Relaxed point defects in Pr2Ti3O8Cl2 (Pbcn)

Each is one defect in a periodic cell, named by the atoms that it adds and removes. Nearby atoms may have rearranged, and its site needn't be the most stable one. Unless it was free, the lattice is the bulk crystal's, which may come from another functional.

One interstitial Pr atom (Cl16O64Pr17Ti24, charge +2, atomic moments summing to 0.9 μB), loosely relaxed in r2SCAN:
121
Lattice="0 0 -10.1011 0 -11.6819 0 -14.8317 0 0" pbc="T T T"
Pr -12.432 -10.053 -9.963
Cl -8.466 -7.08 -10.031
Pr -9.766 -4.228 -10
Cl -13.733 -1.15 -10.043
O -1.203 -3.696 -9.77
O -6.305 -0.543 -9.781
O -6.237 -9.585 -9.691
O -1.135 -6.338 -9.748
Ti -12.358 -6.726 -9.484
Ti -9.863 -0.902 -9.467
O -3.924 -11.334 -9.236
O -3.526 -5.46 -9.171
O -3.286 -8.184 -8.851
Ti -14.799 -4.726 -8.867
O -10.723 -2.343 -8.865
Ti -7.435 -10.669 -8.832
O -11.518 -8.167 -8.848
O -4.146 -2.365 -8.812
O -11.253 -5.45 -8.483
O -10.939 -11.312 -8.44
Ti -2.424 -6.759 -8.201
Ti -5.012 -0.927 -8.208
O -8.599 -9.572 -7.978
O -13.634 -6.276 -8.016
O -13.599 -3.677 -7.98
O -8.557 -0.533 -7.898
Pr -2.426 -10.089 -7.742
Pr -5.083 -4.248 -7.657
Cl -1.125 -1.23 -7.659
Cl -6.315 -7.089 -7.59
Pr -9.722 -7.433 -7.491
Cl -8.478 -4.612 -7.507
Pr -12.456 -1.565 -7.466
Cl -13.726 -10.449 -7.447
O -1.148 -5.247 -7.317
O -6.289 -11.176 -7.246
O -6.222 -2.128 -7.196
O -1.222 -7.938 -7.131
Ti -9.774 -10.798 -6.963
Ti -12.344 -4.883 -6.996
O -3.498 -6.248 -6.667
O -3.908 -0.386 -6.709
Ti -14.803 -6.684 -6.489
O -10.588 -9.313 -6.353
O -4.123 -9.373 -6.294
O -11.51 -3.455 -6.349
O -3.319 -3.547 -6.287
Ti -7.418 -1.067 -6.308
O -11.239 -6.147 -5.97
O -10.903 -0.339 -5.923
Ti -5.021 -10.814 -5.705
Ti -2.422 -4.972 -5.695
O -13.484 -7.938 -5.505
O -8.536 -11.163 -5.372
O -13.668 -5.289 -5.41
O -8.62 -2.122 -5.424
Cl -1.239 -10.74 -5.179
Pr -2.46 -1.689 -5.156
Pr -4.972 -7.5 -5.134
Cl -6.331 -4.651 -5.116
Pr -12.208 -10.114 -4.987
Cl -8.511 -7.063 -4.962
Pr -9.758 -4.239 -4.955
Cl -13.68 -1.193 -4.94
O -6.189 -9.59 -4.657
O -1.146 -6.33 -4.703
O -1.209 -3.745 -4.693
O -6.298 -0.548 -4.728
Ti -12.311 -6.716 -4.498
Ti -9.813 -0.926 -4.398
O -3.938 -11.372 -4.173
Pr -0.38 -8.406 -4.121
O -3.581 -5.476 -4.142
Ti -7.429 -10.63 -3.792
O -11.487 -8.163 -3.822
O -3.025 -8.186 -3.833
Ti -14.819 -4.788 -3.819
O -10.68 -2.365 -3.794
O -4.198 -2.388 -3.761
O -10.945 -11.359 -3.374
O -11.308 -5.462 -3.418
Ti -5.069 -0.942 -3.173
Ti -2.55 -6.576 -3.017
O -8.635 -9.582 -2.905
O -13.785 -6.484 -2.938
O -13.63 -3.767 -2.901
O -8.566 -0.534 -2.848
Cl -6.292 -7.1 -2.609
Pr -5.139 -4.239 -2.599
Cl -1.147 -1.207 -2.615
Cl -13.773 -10.327 -2.541
Pr -2.634 -10.215 -2.533
Pr -9.764 -7.451 -2.418
Cl -8.491 -4.637 -2.448
Pr -12.426 -1.628 -2.414
O -6.318 -11.176 -2.198
O -1.213 -5.313 -2.201
O -6.26 -2.132 -2.144
O -1.226 -7.928 -2.026
Ti -9.837 -10.783 -1.869
Ti -12.387 -4.942 -1.908
O -3.622 -6.186 -1.569
O -3.958 -0.372 -1.64
O -10.709 -9.337 -1.278
O -11.542 -3.512 -1.288
Ti -7.46 -1.06 -1.268
O -4.252 -9.341 -1.244
O -3.347 -3.491 -1.221
Ti -0.003 -6.831 -1.148
O -11.282 -6.197 -0.901
O -10.966 -0.35 -0.864
Ti -5.098 -10.818 -0.607
Ti -2.46 -4.884 -0.565
O -13.622 -7.935 -0.356
O -13.699 -5.294 -0.382
O -8.649 -2.115 -0.375
O -8.57 -11.166 -0.325
Cl -1.127 -10.476 -0.12
Pr -5.121 -7.464 -0.051
Pr -2.409 -1.603 -0.104
Cl -6.343 -4.636 -0.048

One interstitial Ti atom (Cl16O64Pr16Ti25, charge +4), loosely relaxed in r2SCAN:
121
Lattice="0 0 -10.1011 0 -11.6819 0 -14.8317 0 0" pbc="T T T"
Pr -12.486 -10.019 -10.062
Cl -13.74 -1.179 -10.003
Cl -8.434 -6.972 -9.943
Pr -9.813 -4.208 -9.944
O -1.119 -6.366 -9.769
O -6.309 -0.501 -9.771
O -6.211 -9.552 -9.702
O -1.197 -3.736 -9.713
Ti -9.864 -0.92 -9.557
Ti -12.452 -6.751 -9.398
O -3.89 -11.326 -9.216
O -3.514 -5.495 -9.226
O -10.74 -2.306 -8.886
Ti -7.406 -10.58 -8.819
O -11.565 -8.197 -8.802
O -3.256 -8.192 -8.828
Ti -0.018 -4.799 -8.835
O -4.152 -2.345 -8.82
O -11.007 -11.294 -8.545
O -11.3 -5.49 -8.405
Ti -2.405 -6.746 -8.222
Ti -4.982 -0.895 -8.236
O -8.694 -9.572 -7.977
O -13.671 -6.383 -7.857
O -13.616 -3.755 -7.936
O -8.626 -0.496 -7.883
Pr -2.343 -10.072 -7.705
Pr -5.018 -4.268 -7.67
Cl -1.102 -1.227 -7.653
Cl -13.807 -10.46 -7.607
Cl -6.296 -7.053 -7.636
Pr -9.807 -7.382 -7.515
Pr -12.519 -1.648 -7.484
Cl -8.567 -4.61 -7.408
O -6.323 -11.162 -7.233
O -1.172 -7.97 -7.186
O -1.099 -5.344 -7.231
O -6.25 -2.122 -7.182
Ti -9.92 -10.885 -7.129
Ti -12.415 -4.934 -6.926
O -3.501 -6.204 -6.706
O -3.909 -0.379 -6.703
Ti -7.355 -1.018 -6.363
O -4.104 -9.349 -6.311
Ti -0.014 -6.898 -6.307
O -11.574 -3.472 -6.299
O -3.266 -3.511 -6.292
O -10.697 -9.368 -6.211
O -10.927 -0.378 -5.995
O -11.244 -6.167 -5.874
Ti -4.942 -10.783 -5.696
Ti -2.411 -4.96 -5.684
O -13.581 -7.945 -5.37
O -8.656 -1.958 -5.39
O -8.664 -10.836 -5.284
O -13.611 -5.362 -5.316
Pr -4.992 -7.432 -5.155
Pr -2.356 -1.641 -5.164
Cl -1.057 -10.431 -5.124
Cl -6.352 -4.679 -5.115
Pr -12.854 -10.111 -5.041
Cl -8.521 -7.316 -4.986
Cl -13.759 -1.24 -4.995
Pr -9.857 -4.13 -4.895
O -1.106 -6.38 -4.723
O -1.171 -3.754 -4.671
O -6.344 -0.467 -4.722
O -6.137 -9.553 -4.623
Ti -9.848 -9.436 -4.507
Ti -12.369 -6.699 -4.426
Ti -9.825 -0.842 -4.426
O -3.877 -11.348 -4.183
O -3.509 -5.501 -4.177
O -11.255 -8.237 -3.924
O -3.265 -8.2 -3.769
Ti -0.022 -4.836 -3.771
O -4.128 -2.358 -3.772
O -10.771 -2.174 -3.758
O -10.774 -10.849 -3.654
Ti -7.241 -10.652 -3.736
O -11.264 -5.526 -3.338
Ti -2.415 -6.756 -3.154
Ti -4.935 -0.917 -3.136
O -8.627 -9.449 -2.997
O -13.628 -3.787 -2.876
O -13.636 -6.42 -2.823
O -8.58 -0.429 -2.828
Pr -2.38 -10.077 -2.624
Cl -6.349 -7.046 -2.591
Pr -5.03 -4.258 -2.631
Cl -1.078 -1.239 -2.605
Cl -13.685 -10.498 -2.48
Cl -8.522 -4.536 -2.423
Pr -12.638 -1.722 -2.381
O -6.271 -11.125 -2.172
Pr -9.749 -7.221 -2.225
O -1.111 -5.344 -2.199
O -6.229 -2.083 -2.165
O -1.189 -7.971 -2.144
Ti -9.767 -10.719 -1.767
Ti -12.435 -4.974 -1.822
O -3.517 -6.206 -1.654
O -3.894 -0.368 -1.639
Ti -0.003 -6.908 -1.268
O -11.573 -3.505 -1.258
O -3.268 -3.511 -1.251
Ti -7.393 -1.035 -1.268
O -10.617 -9.25 -1.226
O -4.131 -9.337 -1.233
O -10.936 -0.313 -1.015
O -11.286 -6.175 -0.79
Ti -4.973 -10.766 -0.601
Ti -2.418 -4.957 -0.636
O -13.61 -7.946 -0.362
O -8.644 -2.069 -0.377
O -8.563 -11.1 -0.314
O -13.686 -5.326 -0.294
Cl -1.102 -10.48 -0.107
Pr -5.019 -7.423 -0.102
Cl -6.294 -4.575 -0.066
Pr -2.362 -1.634 -0.109

One interstitial Ti atom (Cl16O64Pr16Ti25, charge +3, atomic moments summing to 0.9 μB), relaxed in r2SCAN:
121
Lattice="0 0 -10.1011 0 -11.6819 0 -14.8317 0 0" pbc="T T T"
Pr -12.496 -10.033 -10.044
Cl -8.449 -6.99 -9.952
Cl -13.745 -1.186 -9.994
Pr -9.813 -4.213 -9.949
O -1.124 -6.36 -9.772
O -6.308 -0.509 -9.769
O -6.213 -9.557 -9.7
O -1.199 -3.729 -9.719
Ti -9.859 -0.921 -9.564
Ti -12.456 -6.743 -9.407
O -3.893 -11.327 -9.223
O -3.518 -5.487 -9.229
O -10.732 -2.314 -8.881
Ti -7.413 -10.591 -8.816
O -11.58 -8.196 -8.806
O -3.258 -8.188 -8.834
Ti -0.016 -4.789 -8.836
O -4.156 -2.345 -8.822
O -11.008 -11.302 -8.53
O -11.307 -5.49 -8.41
Ti -2.407 -6.741 -8.226
Ti -4.983 -0.887 -8.238
O -8.682 -9.572 -7.964
O -13.681 -6.374 -7.864
O -13.617 -3.745 -7.937
O -8.617 -0.499 -7.881
Pr -2.354 -10.071 -7.705
Pr -5.021 -4.261 -7.669
Cl -1.108 -1.223 -7.653
Cl -13.801 -10.461 -7.576
Cl -6.297 -7.055 -7.64
Pr -9.824 -7.394 -7.523
Pr -12.496 -1.638 -7.478
Cl -8.566 -4.622 -7.416
O -6.314 -11.163 -7.233
O -1.184 -7.959 -7.189
O -1.112 -5.33 -7.239
O -6.244 -2.122 -7.179
Ti -9.917 -10.891 -7.111
Ti -12.423 -4.937 -6.917
O -3.505 -6.199 -6.708
O -3.903 -0.372 -6.706
O -4.104 -9.347 -6.314
Ti -0.015 -6.888 -6.308
O -11.574 -3.475 -6.298
O -3.273 -3.503 -6.294
Ti -7.35 -1.021 -6.342
O -10.692 -9.349 -6.23
O -10.921 -0.378 -5.977
O -11.253 -6.174 -5.881
Ti -4.948 -10.782 -5.69
Ti -2.414 -4.95 -5.689
O -13.605 -7.938 -5.381
O -8.644 -1.984 -5.383
O -8.615 -10.908 -5.297
O -13.634 -5.343 -5.331
Pr -4.986 -7.435 -5.158
Pr -2.372 -1.631 -5.163
Cl -1.056 -10.434 -5.119
Cl -6.353 -4.677 -5.117
Pr -12.779 -10.08 -5.039
Cl -8.514 -7.315 -4.975
Cl -13.739 -1.221 -4.977
Pr -9.855 -4.14 -4.899
O -1.114 -6.371 -4.726
O -1.176 -3.744 -4.675
O -6.306 -0.489 -4.724
O -6.135 -9.551 -4.639
Ti -9.773 -9.451 -4.527
Ti -12.355 -6.734 -4.412
Ti -9.808 -0.854 -4.408
O -3.87 -11.34 -4.183
O -3.511 -5.493 -4.179
O -11.319 -8.224 -3.913
Ti -7.295 -10.628 -3.772
O -3.26 -8.194 -3.773
Ti -0.008 -4.825 -3.791
O -4.134 -2.349 -3.773
O -10.759 -2.195 -3.753
O -10.734 -10.867 -3.629
O -11.274 -5.498 -3.347
Ti -2.412 -6.745 -3.155
Ti -4.956 -0.903 -3.145
O -8.604 -9.455 -2.875
O -13.631 -3.772 -2.877
O -13.643 -6.411 -2.827
O -8.569 -0.45 -2.83
Pr -2.39 -10.071 -2.622
Cl -6.327 -7.038 -2.603
Pr -5.028 -4.25 -2.636
Cl -1.078 -1.231 -2.607
Cl -13.683 -10.496 -2.468
Cl -8.526 -4.569 -2.422
Pr -12.608 -1.703 -2.378
O -6.267 -11.156 -2.165
Pr -9.784 -7.27 -2.24
O -1.114 -5.34 -2.204
O -6.225 -2.103 -2.16
O -1.19 -7.966 -2.147
Ti -9.762 -10.698 -1.772
Ti -12.433 -4.966 -1.839
O -3.515 -6.205 -1.654
O -3.886 -0.362 -1.645
Ti -0.001 -6.9 -1.273
O -11.574 -3.501 -1.256
O -3.269 -3.506 -1.254
Ti -7.385 -1.036 -1.279
O -10.661 -9.261 -1.21
O -4.147 -9.334 -1.247
O -10.936 -0.325 -0.999
O -11.297 -6.177 -0.799
Ti -4.996 -10.771 -0.625
Ti -2.416 -4.953 -0.639
O -13.62 -7.946 -0.363
O -8.644 -2.076 -0.384
O -8.567 -11.107 -0.3
O -13.691 -5.321 -0.298
Cl -1.099 -10.474 -0.113
Pr -5.023 -7.43 -0.102
Cl -6.3 -4.586 -0.071
Pr -2.377 -1.624 -0.108

O in place of one Cl atom (Cl15O65Pr16Ti24, charge -1), relaxed in r2SCAN:
120
Lattice="0 0 -10.1011 0 -11.6819 0 -14.8317 0 0" pbc="T T T"
Cl -13.764 -1.267 -10.061
Cl -8.562 -7.063 -10.022
Pr -9.829 -4.23 -9.989
O -1.163 -6.348 -9.794
O -6.246 -0.517 -9.781
O -6.189 -9.567 -9.735
O -1.227 -3.714 -9.729
Pr -12.636 -10.113 -9.627
Ti -12.442 -6.716 -9.446
Ti -9.793 -0.925 -9.448
O -3.865 -11.32 -9.243
O -3.54 -5.469 -9.244
Ti -7.401 -10.631 -8.844
O -11.617 -8.156 -8.76
O -3.301 -8.17 -8.84
Ti -0.004 -4.761 -8.842
O -10.689 -2.346 -8.83
O -4.123 -2.338 -8.832
O -10.801 -11.298 -8.482
O -11.342 -5.446 -8.453
Ti -2.43 -6.719 -8.234
Ti -4.992 -0.888 -8.217
O -13.659 -3.694 -7.952
O -8.567 -9.56 -7.931
O -13.733 -6.326 -7.912
O -8.49 -0.535 -7.872
Pr -2.436 -10.057 -7.69
Cl -6.312 -7.044 -7.67
Pr -5.032 -4.223 -7.695
Cl -1.074 -1.112 -7.675
O -13.19 -10.833 -7.458
Cl -8.541 -4.635 -7.49
Pr -12.482 -1.463 -7.489
Pr -9.811 -7.452 -7.448
O -6.245 -11.153 -7.253
O -1.167 -5.298 -7.269
O -1.214 -7.944 -7.237
O -6.177 -2.11 -7.19
Ti -9.781 -10.788 -6.921
Ti -12.435 -4.888 -6.929
O -3.538 -6.186 -6.715
O -3.876 -0.338 -6.71
O -10.669 -9.35 -6.334
O -4.156 -9.317 -6.299
Ti -0.029 -6.859 -6.345
O -11.577 -3.469 -6.304
O -3.279 -3.48 -6.316
Ti -7.403 -1.066 -6.292
O -11.333 -6.186 -5.936
O -10.885 -0.387 -5.941
Ti -5.011 -10.777 -5.681
Ti -2.429 -4.934 -5.694
O -13.655 -7.948 -5.523
O -13.724 -5.305 -5.38
O -8.587 -2.128 -5.409
O -8.526 -11.166 -5.345
Pr -12.64 -10.156 -5.282
Cl -1.038 -10.434 -5.199
Pr -5.043 -7.444 -5.158
Pr -2.381 -1.595 -5.186
Cl -6.311 -4.634 -5.142
Cl -13.751 -1.279 -4.975
Cl -8.556 -7.061 -4.94
Pr -9.828 -4.234 -4.936
O -6.215 -9.571 -4.654
O -1.158 -6.359 -4.746
O -1.222 -3.725 -4.676
O -6.247 -0.517 -4.722
Ti -12.433 -6.772 -4.438
Ti -9.835 -0.886 -4.396
O -3.858 -11.312 -4.19
O -3.537 -5.476 -4.188
O -11.606 -8.223 -3.869
O -3.271 -8.185 -3.792
Ti -0.004 -4.784 -3.798
O -10.686 -2.352 -3.796
O -4.125 -2.336 -3.793
Ti -7.436 -10.619 -3.746
O -10.942 -11.357 -3.394
O -11.339 -5.512 -3.4
Ti -2.422 -6.729 -3.173
Ti -4.986 -0.888 -3.174
O -8.653 -9.584 -2.863
O -13.64 -3.726 -2.911
O -13.72 -6.375 -2.849
O -8.53 -0.533 -2.832
Pr -2.352 -10.062 -2.648
Cl -6.301 -7.045 -2.616
Pr -5.032 -4.218 -2.644
Cl -1.122 -1.182 -2.626
Cl -13.678 -10.462 -2.473
Pr -9.917 -7.522 -2.405
Cl -8.555 -4.658 -2.436
Pr -12.429 -1.562 -2.428
O -6.259 -11.147 -2.202
O -1.22 -7.943 -2.15
O -1.154 -5.311 -2.216
O -6.183 -2.099 -2.152
Ti -12.433 -4.941 -1.899
Ti -9.917 -10.803 -1.84
O -3.533 -6.189 -1.665
O -3.869 -0.349 -1.663
O -4.105 -9.334 -1.26
Ti -0.001 -6.895 -1.259
O -11.564 -3.505 -1.284
O -3.28 -3.481 -1.266
Ti -7.418 -1.05 -1.267
O -10.774 -9.395 -1.194
O -11.347 -6.213 -0.866
O -10.899 -0.466 -0.865
Ti -4.983 -10.781 -0.651
Ti -2.42 -4.935 -0.653
O -8.568 -2.142 -0.361
O -8.527 -11.174 -0.308
O -13.677 -7.944 -0.312
O -13.719 -5.305 -0.329
Pr -5.039 -7.447 -0.128
Cl -6.314 -4.636 -0.094
Pr -2.381 -1.599 -0.11
Cl -1.038 -10.419 -0.045

O in place of one Pr atom (Cl16O65Pr15Ti24, charge +1), relaxed in r2SCAN:
120
Lattice="0 0 -10.1011 0 -11.6819 0 -14.8317 0 0" pbc="T T T"
Cl -13.89 -1.589 -10.051
Cl -8.482 -6.988 -10.048
Pr -9.855 -4.275 -9.991
O -1.161 -6.356 -9.801
O -6.302 -0.539 -9.754
O -6.234 -9.576 -9.71
O -1.267 -3.753 -9.667
Ti -12.533 -6.711 -9.602
Ti -9.781 -0.987 -9.455
O -3.936 -11.318 -9.215
O -11.295 -8.206 -9.236
O -3.554 -5.492 -9.249
Ti -7.445 -10.612 -8.815
O -3.328 -8.175 -8.845
Ti -0.058 -4.824 -8.837
O -10.709 -2.379 -8.818
O -4.131 -2.331 -8.806
O -11.299 -5.643 -8.45
O -11.115 -11.3 -8.257
Cl -12.665 -10.68 -8.171
Ti -2.445 -6.74 -8.238
Ti -5.015 -0.902 -8.206
O -8.632 -9.549 -7.9
O -13.691 -6.449 -7.927
O -13.645 -3.84 -7.918
O -8.691 -0.475 -7.836
Pr -2.48 -10.057 -7.707
Cl -6.341 -7.044 -7.665
Pr -5.036 -4.24 -7.694
Cl -1.029 -1.073 -7.637
Pr -9.752 -7.43 -7.476
Cl -8.55 -4.607 -7.493
Pr -12.53 -1.807 -7.484
O -1.144 -5.356 -7.267
O -6.342 -11.175 -7.225
O -1.221 -7.98 -7.237
O -6.261 -2.114 -7.19
Ti -12.414 -5.082 -6.944
Ti -9.76 -10.719 -6.741
O -3.543 -6.202 -6.724
O -3.933 -0.35 -6.691
O -10.723 -9.283 -6.304
O -4.221 -9.33 -6.309
Ti -0.024 -6.94 -6.325
O -11.569 -3.597 -6.345
O -3.274 -3.498 -6.328
Ti -7.41 -1.054 -6.268
O -11.309 -6.285 -5.917
O -10.951 -0.307 -5.831
Ti -5.044 -10.779 -5.661
Ti -2.43 -4.956 -5.702
O -13.627 -8.012 -5.461
O -13.705 -5.383 -5.394
O -8.654 -2.072 -5.368
O -8.576 -11.098 -5.28
Cl -1.053 -10.433 -5.223
Pr -5.059 -7.435 -5.16
Pr -2.396 -1.612 -5.189
Cl -6.322 -4.605 -5.14
Cl -8.504 -7.046 -4.986
Cl -13.717 -1.182 -5
Pr -12.485 -10.098 -4.857
Pr -9.828 -4.206 -4.942
O -1.159 -6.385 -4.755
O -1.206 -3.739 -4.715
O -6.317 -0.516 -4.705
O -6.241 -9.564 -4.609
Ti -12.442 -6.78 -4.403
Ti -9.892 -0.908 -4.36
O -3.906 -11.307 -4.175
O -3.542 -5.478 -4.203
O -3.299 -8.193 -3.797
Ti -0.013 -4.796 -3.811
O -10.778 -2.329 -3.785
O -4.153 -2.329 -3.791
Ti -7.447 -10.583 -3.694
O -11.568 -8.202 -3.74
O -11.324 -5.472 -3.442
O -10.976 -11.302 -3.299
Ti -2.44 -6.747 -3.188
Ti -4.986 -0.884 -3.156
O -13.712 -6.359 -2.872
O -13.647 -3.71 -2.949
O -8.688 -9.563 -2.817
Cl -1.148 -1.211 -2.654
O -8.607 -0.499 -2.749
Pr -2.333 -10.074 -2.641
Cl -6.344 -7.028 -2.617
Pr -5.023 -4.226 -2.648
Cl -13.768 -10.448 -2.434
Pr -9.781 -7.356 -2.449
Cl -8.55 -4.587 -2.44
Pr -12.542 -1.512 -2.339
O -6.311 -11.167 -2.161
O -1.246 -7.953 -2.174
O -1.154 -5.309 -2.23
O -6.227 -2.107 -2.14
Ti -12.422 -4.884 -1.951
Ti -9.855 -10.897 -1.812
O -3.552 -6.189 -1.677
O -3.91 -0.366 -1.64
O -4.141 -9.339 -1.262
Ti -0.032 -6.893 -1.304
O -11.559 -3.471 -1.296
O -3.273 -3.484 -1.265
Ti -7.372 -1.055 -1.217
O -10.496 -9.216 -1.068
O -11.331 -6.157 -0.931
O -10.87 -0.451 -0.82
Ti -2.44 -4.949 -0.661
Ti -4.995 -10.768 -0.633
O -13.69 -7.88 -0.367
O -13.687 -5.303 -0.333
O -8.621 -2.13 -0.305
O -8.563 -11.179 -0.246
Cl -1.142 -10.521 -0.06
Pr -5.062 -7.432 -0.13
Cl -6.304 -4.586 -0.095
Pr -2.343 -1.606 -0.105
O -11.452 -9.321 -0.001

O in place of one Pr atom (Cl16O65Pr15Ti24, charge +3, atomic moments summing to 1.7 μB), loosely relaxed in r2SCAN:
120
Lattice="0 0 -10.1011 0 -11.6819 0 -14.8317 0 0" pbc="T T T"
Cl -8.526 -7.077 -10.06
Pr -9.846 -4.281 -9.98
Cl -13.915 -1.597 -10.031
O -11.068 -9.381 -9.909
O -1.146 -6.356 -9.804
O -6.314 -0.529 -9.755
O -6.243 -9.574 -9.703
O -1.268 -3.746 -9.66
Ti -12.571 -6.65 -9.632
Ti -9.796 -0.999 -9.457
O -3.547 -5.485 -9.253
O -3.929 -11.311 -9.226
O -11.245 -8.233 -9.228
O -3.318 -8.179 -8.852
Ti -7.461 -10.604 -8.822
Ti -0.079 -4.815 -8.807
O -10.715 -2.392 -8.819
O -4.143 -2.325 -8.813
O -11.286 -5.69 -8.442
O -11.132 -11.329 -8.254
Cl -12.689 -10.709 -8.208
Ti -2.451 -6.739 -8.241
Ti -5.015 -0.894 -8.206
O -8.649 -9.54 -7.898
O -13.691 -6.448 -7.933
O -13.629 -3.846 -7.923
O -8.697 -0.467 -7.841
Pr -2.479 -10.046 -7.687
Cl -6.357 -7.046 -7.665
Pr -5.039 -4.239 -7.69
Cl -1.025 -1.028 -7.646
Cl -8.53 -4.607 -7.498
Pr -12.51 -1.828 -7.458
Pr -9.7 -7.394 -7.416
O -1.14 -5.348 -7.26
O -6.352 -11.17 -7.226
O -1.223 -7.973 -7.237
O -6.26 -2.107 -7.193
Ti -12.398 -5.101 -6.938
Ti -9.762 -10.71 -6.756
O -3.541 -6.19 -6.726
O -3.94 -0.337 -6.697
O -10.745 -9.281 -6.317
O -4.226 -9.32 -6.307
Ti -0.03 -6.939 -6.323
O -11.555 -3.617 -6.344
O -3.265 -3.485 -6.331
Ti -7.41 -1.047 -6.289
O -11.304 -6.308 -5.898
O -10.966 -0.307 -5.843
Ti -5.056 -10.769 -5.675
Ti -2.432 -4.945 -5.701
O -13.627 -8.014 -5.459
O -13.692 -5.394 -5.391
O -8.668 -2.065 -5.388
O -8.6 -11.085 -5.282
Cl -1.025 -10.404 -5.204
Pr -5.074 -7.406 -5.169
Pr -2.389 -1.605 -5.2
Cl -6.316 -4.58 -5.132
Cl -8.463 -7.044 -4.974
Cl -13.71 -1.154 -4.991
Pr -12.493 -10.095 -4.91
Pr -9.803 -4.212 -4.949
O -1.153 -6.375 -4.752
O -1.202 -3.727 -4.699
O -6.342 -0.495 -4.702
O -6.26 -9.546 -4.61
Ti -12.454 -6.801 -4.396
Ti -9.9 -0.929 -4.406
O -3.924 -11.303 -4.19
O -3.537 -5.465 -4.2
O -3.319 -8.168 -3.802
Ti -0.011 -4.797 -3.818
O -10.778 -2.342 -3.804
O -4.144 -2.316 -3.788
Ti -7.445 -10.572 -3.711
O -11.592 -8.238 -3.705
O -11.308 -5.492 -3.443
O -11.016 -11.307 -3.304
Ti -2.445 -6.731 -3.191
Ti -4.996 -0.882 -3.165
O -13.701 -6.363 -2.866
O -13.634 -3.718 -2.948
O -8.736 -9.588 -2.791
O -8.638 -0.524 -2.76
Pr -2.425 -10.049 -2.672
Cl -1.086 -1.103 -2.654
Cl -6.338 -7.026 -2.605
Pr -5.023 -4.223 -2.644
Pr -9.769 -7.331 -2.477
Cl -8.544 -4.598 -2.431
Cl -13.728 -10.467 -2.289
Pr -12.515 -1.569 -2.34
O -6.338 -11.167 -2.165
O -1.236 -7.968 -2.185
O -1.133 -5.326 -2.221
O -6.228 -2.107 -2.135
Ti -12.401 -4.894 -1.974
Ti -9.825 -10.985 -1.879
O -3.546 -6.185 -1.676
O -3.919 -0.346 -1.655
O -4.172 -9.324 -1.263
Ti -0.041 -6.91 -1.313
O -11.551 -3.478 -1.294
O -3.252 -3.476 -1.28
Ti -7.359 -1.064 -1.202
O -10.784 -9.201 -1.113
O -11.323 -6.158 -0.927
O -10.877 -0.47 -0.828
Ti -2.433 -4.948 -0.659
Ti -5.013 -10.758 -0.629
O -13.635 -7.889 -0.394
O -8.599 -11.147 -0.255
O -13.672 -5.302 -0.326
O -8.618 -2.124 -0.302
Cl -1.108 -10.522 -0.114
Pr -5.072 -7.421 -0.114
Cl -6.33 -4.612 -0.092
Pr -2.361 -1.607 -0.104
